Relaxed structures from a DFT study of SiMe3(NHSiMe3) adsorbed on amorphous Si3N4 with 4.3 NH2 and 4.3 NH per nm²

They can include metastable forms and reference structures, such as a clean host or a free molecule. Learned potentials proposed many of the starting structures, and made any amorphous part.

A slab (C6H47N47Si33), relaxed in r2SCAN+rVV10 with the first 39 atoms held:
133
Lattice="10.7284 0 0 0.5929 10.8538 0 0 0 33" pbc="T T F"
H 2.188 4.547 5
H 5.754 2.33 5.18
H 10.494 4.261 5.169
H 3.997 7.335 5.398
H 6.981 8.052 5.417
H 3.483 2.948 5.589
H 6.258 10.457 5.727
H 5.228 4.859 5.786
Si 1.007 4.577 5.898
H 1.956 8.568 6.009
H 10.335 1.802 6.179
N 3.734 6.919 6.282
Si 5.192 1.868 6.478
N 3.711 2.662 6.536
N 8.811 6.255 6.483
H 2.967 10.382 6.474
N 5.474 0.144 6.553
H 8.732 0.884 6.606
H 11.187 8.916 6.608
N 0.959 6.191 6.706
Si 7.428 7.49 6.714
N 8.138 0.096 6.828
Si 4.791 5.75 6.882
Si 2.231 7.385 6.867
N 10.335 8.554 7.019
N 1.193 3.546 7.276
Si 10.277 6.88 7.401
N 3.258 10.443 7.433
Si 10.619 2.415 7.501
N 6.178 6.616 7.522
Si 6.697 0.455 7.707
N 6.376 2.136 7.84
Si 2.889 3.427 7.774
Si 9.291 9.658 7.783
Si 8.696 4.95 7.914
N 7.897 8.588 7.904
N 9.094 3.269 7.985
N 3.942 4.813 8.137
N 2.371 7.853 8.543
Si 2.259 0.797 8.612
N 0.54 1.145 8.565
Si 3.474 9.26 8.638
Si 7.492 3.032 8.844
N 9.79 5.978 8.784
N 7.277 4.75 8.901
N 3.075 2.265 9.001
N 4.977 8.643 8.993
Si 6.625 8.932 9.01
Si 6.407 6.203 9.22
N 7.103 10.535 9.338
N 9.652 10.533 9.294
Si 3.921 5.074 9.825
N 3.402 10.563 9.808
Si 10.527 0.268 9.896
Si 2.01 7.067 10.116
N 4.996 6.271 10.225
N 6.927 7.647 10.163
N 2.309 5.335 10.296
Si 10.053 5.747 10.437
N 7.771 2.457 10.464
Si 8.439 10.298 10.478
Si 3.642 2.441 10.63
N 4.646 3.774 10.617
Si 4.796 7.945 10.632
N 0.966 9.676 10.601
N 10.52 4.099 10.761
N 0.421 7.034 10.757
N 3.086 8.02 11.139
N 4.72 1.242 11.227
N 10.454 1.352 11.275
Si 9.422 2.787 11.258
N 8.986 8.82 11.275
Si 4.33 10.698 11.272
Si 1.433 4.253 11.392
Si 10.652 8.552 11.397
Si 6.431 1.731 11.528
H 5.007 4.057 11.521
N 8.758 6.042 11.514
N 2.214 2.697 11.595
Si 7.918 7.504 11.564
N 5.217 9.28 11.711
Si 2.137 9.357 11.838
N 7.26 0.261 11.852
H 6.179 9.568 11.873
H 8.519 5.272 12.135
Si 1.242 1.402 12.237
N 2.908 10.834 12.32
H 7.61 0.009 12.764
N 6.257 2.713 12.911
N 9.007 3.286 12.866
N 0.851 8.795 12.864
N 1.405 4.94 12.965
H 3.805 5.954 12.98
H 6.785 3.556 13.065
H 0.892 5.795 13.116
N 7.093 7.477 13.051
H 8.459 2.647 13.428
H 5.387 2.691 13.417
H 9.845 3.527 13.384
H 5.484 5.577 13.406
H 6.383 8.107 13.388
H 0.969 8.123 13.608
H 1.313 4.304 13.744
N 0.761 1.832 13.84
C 4.455 5.577 13.771
H 7.558 7.017 13.819
H 4.376 8.476 13.877
H 4.133 4.553 13.976
H 4.128 0.55 14.116
H 10.673 1.338 14.176
H 1.5 1.692 14.519
H 5.644 0.041 14.871
N 4.465 8.289 14.874
C 4.596 0.283 15.067
H 1.985 10.243 15.121
Si 4.309 6.614 15.31
H 1.829 6.565 15.5
H 4.576 1.164 15.716
Si 4.287 9.703 15.862
H 6.652 6.355 16.112
C 2.483 10.157 16.09
C 2.663 6.291 16.152
H 2.55 5.234 16.409
C 5.663 6.097 16.5
H 1.77 0.248 16.629
H 5.637 5.012 16.638
H 1.96 9.386 16.661
H 2.562 6.865 17.077
H 5.567 6.554 17.486
H 6.071 9.074 17.486
C 5.023 9.372 17.55
H 4.484 8.591 18.09
H 4.97 10.28 18.157

A slab (C6H47N47Si33), relaxed in r2SCAN+rVV10 with the first 39 atoms held:
133
Lattice="10.7284 0 0 0.5929 10.8538 0 0 0 33" pbc="T T F"
H 2.188 4.547 5
H 5.754 2.33 5.18
H 10.494 4.261 5.169
H 3.997 7.335 5.398
H 6.981 8.052 5.417
H 3.483 2.948 5.589
H 6.258 10.457 5.727
H 5.228 4.859 5.786
Si 1.007 4.577 5.898
H 1.956 8.568 6.009
H 10.335 1.802 6.179
N 3.734 6.919 6.282
Si 5.192 1.868 6.478
N 3.711 2.662 6.536
N 8.811 6.255 6.483
H 2.967 10.382 6.474
N 5.474 0.144 6.553
H 8.732 0.884 6.606
H 11.187 8.916 6.608
N 0.959 6.191 6.706
Si 7.428 7.49 6.714
N 8.138 0.096 6.828
Si 4.791 5.75 6.882
Si 2.231 7.385 6.867
N 10.335 8.554 7.019
N 1.193 3.546 7.276
Si 10.277 6.88 7.401
N 3.258 10.443 7.433
Si 10.619 2.415 7.501
N 6.178 6.616 7.522
Si 6.697 0.455 7.707
N 6.376 2.136 7.84
Si 2.889 3.427 7.774
Si 9.291 9.658 7.783
Si 8.696 4.95 7.914
N 7.897 8.588 7.904
N 9.094 3.269 7.985
N 3.942 4.813 8.137
N 2.371 7.853 8.543
Si 2.262 0.794 8.617
N 0.54 1.14 8.561
Si 3.486 9.259 8.628
Si 7.495 3.03 8.84
N 9.801 5.961 8.788
N 7.275 4.742 8.893
N 3.079 2.259 8.995
N 4.981 8.625 8.996
Si 6.638 8.919 9.038
Si 6.424 6.2 9.217
N 7.099 10.532 9.343
N 9.639 10.528 9.313
Si 3.919 5.094 9.824
N 3.426 10.556 9.81
Si 10.519 0.276 9.893
Si 1.967 7.061 10.095
N 7.03 7.594 10.106
N 5.013 6.281 10.247
N 2.292 5.341 10.265
N 7.785 2.463 10.461
Si 10.038 5.742 10.45
Si 8.421 10.344 10.509
Si 3.651 2.447 10.622
N 4.632 3.79 10.599
Si 4.708 7.942 10.613
N 0.963 9.687 10.593
N 10.527 4.114 10.834
N 11.112 7.053 10.751
N 3.038 7.992 11.129
N 4.739 1.269 11.243
N 10.473 1.355 11.271
Si 9.431 2.776 11.279
Si 4.38 10.706 11.265
Si 1.468 4.261 11.4
Si 10.64 8.576 11.401
N 8.964 8.868 11.368
Si 6.446 1.779 11.547
H 5.075 4.02 11.483
N 8.731 6.031 11.518
Si 7.922 7.516 11.548
N 2.219 2.691 11.576
N 5.255 9.275 11.594
Si 2.151 9.367 11.805
N 7.376 0.389 11.898
Si 1.263 1.4 12.228
H 8.581 5.331 12.236
N 2.937 10.829 12.315
H 5.799 9.13 12.439
H 7.851 10.681 12.729
N 6.187 2.867 12.839
N 9.005 3.198 12.914
N 0.873 8.8 12.852
N 1.612 4.967 12.961
N 7.051 7.668 13.043
H 1.281 5.91 13.097
H 6.919 3.453 13.207
H 6.371 6.951 13.27
H 8.586 2.434 13.435
H 5.385 2.76 13.439
H 9.842 3.471 13.419
H 1.014 8.089 13.557
N 0.784 1.825 13.833
H 1.396 4.376 13.753
H 7.647 7.811 13.85
H 3.867 8.338 14.086
H 10.675 1.362 14.163
H 9.629 10.478 14.193
H 1.508 1.66 14.524
H 1.425 9.987 14.666
H 3.562 0.378 14.826
H 9.999 7.46 14.818
C 3.812 8.069 15.145
H 3.227 7.149 15.222
C 9.418 10.555 15.265
H 8.373 10.272 15.424
H 4.832 7.843 15.471
H 8.925 0.749 15.566
N 1.46 9.81 15.671
C 3.56 0.121 15.891
C 10.081 7.667 15.89
Si 10.592 9.448 16.22
Si 3.08 9.463 16.166
H 5.188 10.795 16.191
H 10.802 6.958 16.307
H 9.109 7.445 16.342
H 3.195 0.984 16.455
C 3.098 8.978 17.97
C 10.425 9.763 18.054
H 2.515 8.072 18.153
H 4.123 8.776 18.29
H 9.375 9.688 18.349
H 10.774 10.764 18.317
H 2.7 9.769 18.609
H 10.985 9.044 18.654

A slab (C6H47N47Si33), relaxed in r2SCAN+rVV10 with the first 39 atoms held:
133
Lattice="10.7284 0 0 0.5929 10.8538 0 0 0 33" pbc="T T F"
H 2.188 4.547 5
H 5.754 2.33 5.18
H 10.494 4.261 5.169
H 3.997 7.335 5.398
H 6.981 8.052 5.417
H 3.483 2.948 5.589
H 6.258 10.457 5.727
H 5.228 4.859 5.786
Si 1.007 4.577 5.898
H 1.956 8.568 6.009
H 10.335 1.802 6.179
N 3.734 6.919 6.282
Si 5.192 1.868 6.478
N 3.711 2.662 6.536
N 8.811 6.255 6.483
H 2.967 10.382 6.474
N 5.474 0.144 6.553
H 8.732 0.884 6.606
H 11.187 8.916 6.608
N 0.959 6.191 6.706
Si 7.428 7.49 6.714
N 8.138 0.096 6.828
Si 4.791 5.75 6.882
Si 2.231 7.385 6.867
N 10.335 8.554 7.019
N 1.193 3.546 7.276
Si 10.277 6.88 7.401
N 3.258 10.443 7.433
Si 10.619 2.415 7.501
N 6.178 6.616 7.522
Si 6.697 0.455 7.707
N 6.376 2.136 7.84
Si 2.889 3.427 7.774
Si 9.291 9.658 7.783
Si 8.696 4.95 7.914
N 7.897 8.588 7.904
N 9.094 3.269 7.985
N 3.942 4.813 8.137
N 2.371 7.853 8.543
Si 2.262 0.795 8.616
N 0.54 1.138 8.559
Si 3.485 9.261 8.629
Si 7.495 3.029 8.837
N 9.803 5.96 8.787
N 7.275 4.741 8.895
N 3.076 2.262 8.997
N 4.98 8.626 8.997
Si 6.638 8.919 9.039
Si 6.423 6.201 9.216
N 7.101 10.531 9.344
N 9.643 10.522 9.314
Si 3.918 5.098 9.823
N 3.427 10.56 9.808
Si 10.525 0.265 9.893
Si 1.964 7.07 10.101
N 7.032 7.593 10.102
N 5.012 6.283 10.248
N 2.294 5.347 10.274
Si 10.04 5.743 10.449
N 7.786 2.456 10.456
Si 8.424 10.338 10.511
Si 3.653 2.448 10.621
N 4.634 3.792 10.596
Si 4.704 7.946 10.613
N 0.968 9.679 10.596
N 10.527 4.11 10.826
N 11.11 7.054 10.758
N 3.036 7.997 11.137
N 4.74 1.269 11.24
N 10.481 1.352 11.266
Si 9.433 2.768 11.268
Si 4.377 10.707 11.264
Si 1.464 4.261 11.393
Si 10.641 8.578 11.42
N 8.962 8.862 11.372
Si 6.447 1.773 11.543
H 5.082 4.026 11.476
N 8.737 6.03 11.521
Si 7.919 7.511 11.545
N 2.224 2.697 11.582
N 5.259 9.278 11.59
Si 2.143 9.371 11.83
N 7.384 0.388 11.9
Si 1.267 1.4 12.225
H 8.531 5.297 12.19
N 2.942 10.835 12.316
H 5.789 9.131 12.443
H 7.854 10.67 12.724
N 6.187 2.852 12.845
N 8.99 3.194 12.895
N 0.864 8.818 12.866
N 1.573 4.975 12.966
N 7.033 7.648 13.032
H 1.182 5.905 13.053
H 6.897 3.47 13.202
H 6.316 6.957 13.222
H 8.55 2.437 13.408
H 5.347 2.792 13.396
H 9.819 3.455 13.418
H 1.245 4.372 13.711
H 0.962 8.182 13.65
N 0.776 1.834 13.831
H 7.62 7.732 13.852
H 3.704 7.798 13.853
H 10.703 1.308 14.159
H 9.488 5.781 14.274
H 1.52 1.701 14.507
H 9.556 8.924 14.523
H 4.249 6.515 14.927
C 4 7.58 14.883
H 4.908 8.149 15.099
H 1.869 10.114 15.122
H 1.471 6.212 15.2
C 9.435 5.726 15.365
H 8.378 5.684 15.641
N 1.231 7.098 15.632
C 9.492 8.775 15.604
H 9.887 4.778 15.672
H 8.438 8.783 15.903
Si 2.651 7.986 16.109
H 9.962 9.644 16.071
C 2.249 9.809 16.1
Si 10.304 7.179 16.154
H 3.146 10.395 16.316
H 1.503 10.063 16.858
C 3.236 7.498 17.821
H 3.464 6.431 17.869
C 10.161 7.087 18.018
H 4.143 8.043 18.099
H 9.114 7.091 18.334
H 10.627 6.179 18.41
H 10.648 7.94 18.497
H 2.48 7.707 18.58

A slab (C6H47N47Si33), relaxed in r2SCAN+rVV10 with the first 39 atoms held:
133
Lattice="10.7284 0 0 0.5929 10.8538 0 0 0 33" pbc="T T F"
H 2.188 4.547 5
H 5.754 2.33 5.18
H 10.494 4.261 5.169
H 3.997 7.335 5.398
H 6.981 8.052 5.417
H 3.483 2.948 5.589
H 6.258 10.457 5.727
H 5.228 4.859 5.786
Si 1.007 4.577 5.898
H 1.956 8.568 6.009
H 10.335 1.802 6.179
N 3.734 6.919 6.282
Si 5.192 1.868 6.478
N 3.711 2.662 6.536
N 8.811 6.255 6.483
H 2.967 10.382 6.474
N 5.474 0.144 6.553
H 8.732 0.884 6.606
H 11.187 8.916 6.608
N 0.959 6.191 6.706
Si 7.428 7.49 6.714
N 8.138 0.096 6.828
Si 4.791 5.75 6.882
Si 2.231 7.385 6.867
N 10.335 8.554 7.019
N 1.193 3.546 7.276
Si 10.277 6.88 7.401
N 3.258 10.443 7.433
Si 10.619 2.415 7.501
N 6.178 6.616 7.522
Si 6.697 0.455 7.707
N 6.376 2.136 7.84
Si 2.889 3.427 7.774
Si 9.291 9.658 7.783
Si 8.696 4.95 7.914
N 7.897 8.588 7.904
N 9.094 3.269 7.985
N 3.942 4.813 8.137
N 2.371 7.853 8.543
Si 2.26 0.795 8.618
N 0.537 1.131 8.556
Si 3.486 9.261 8.629
Si 7.499 3.028 8.834
N 9.794 5.971 8.783
N 7.274 4.739 8.892
N 3.064 2.267 9.01
N 4.98 8.626 9.001
Si 6.639 8.916 9.04
Si 6.424 6.198 9.215
N 7.102 10.53 9.345
N 9.647 10.51 9.318
Si 3.915 5.096 9.823
N 3.428 10.559 9.809
Si 10.527 0.263 9.896
Si 1.963 7.066 10.1
N 7.036 7.587 10.099
N 5.013 6.281 10.247
N 2.29 5.342 10.266
N 7.797 2.452 10.448
Si 10.035 5.745 10.438
Si 8.425 10.331 10.512
Si 3.639 2.451 10.642
N 4.617 3.794 10.609
Si 4.704 7.941 10.615
N 0.966 9.681 10.62
N 10.525 4.107 10.769
N 11.109 7.053 10.758
N 3.036 7.987 11.145
N 4.739 1.274 11.252
N 10.485 1.361 11.257
Si 9.445 2.777 11.251
Si 4.384 10.704 11.262
Si 1.436 4.258 11.385
Si 10.636 8.572 11.428
N 8.957 8.857 11.382
Si 6.46 1.774 11.532
H 5.108 4.014 11.469
N 8.728 6.019 11.507
Si 7.916 7.501 11.546
N 2.209 2.702 11.619
N 5.268 9.275 11.585
Si 2.148 9.36 11.844
N 7.388 0.387 11.897
Si 1.26 1.375 12.246
H 8.592 5.32 12.229
N 2.954 10.825 12.32
H 5.753 9.113 12.461
H 7.851 10.672 12.722
N 6.244 2.894 12.798
N 9.078 3.25 12.883
N 1.335 4.968 12.948
N 0.862 8.805 12.88
H 1.287 5.977 12.988
N 7.025 7.612 13.036
H 6.98 3.514 13.096
H 6.378 6.858 13.241
H 9.879 3.683 13.336
H 5.471 2.816 13.436
H 8.662 2.56 13.495
H 0.95 8.154 13.647
H 1.873 4.599 13.719
H 4.291 4.871 13.819
H 7.609 7.755 13.85
N 0.785 1.611 13.9
H 10.518 1.529 14.055
H 3.744 1.741 14.32
H 1.251 0.938 14.496
H 10.075 5.368 14.811
H 5.672 4.811 14.931
C 4.585 4.929 14.871
H 4.344 5.937 15.221
C 4.086 1.918 15.345
H 1.502 3.174 15.289
H 5.156 1.7 15.386
H 1.963 6.955 15.408
H 9.585 4.024 15.85
C 10.022 5.026 15.848
Si 3.702 3.652 15.936
N 1.987 3.854 15.877
H 3.581 1.187 15.983
H 9.338 5.681 16.393
C 1.753 6.734 16.458
Si 0.983 5.034 16.649
H 1.088 7.511 16.841
H 2.698 6.821 17.001
H 5.416 3.742 17.723
C 4.332 3.877 17.684
H 4.118 4.878 18.068
H 3.877 3.156 18.367
C 0.777 4.685 18.477
H 0.31 3.709 18.636
H 1.737 4.678 18.997
H 10.874 5.439 18.954
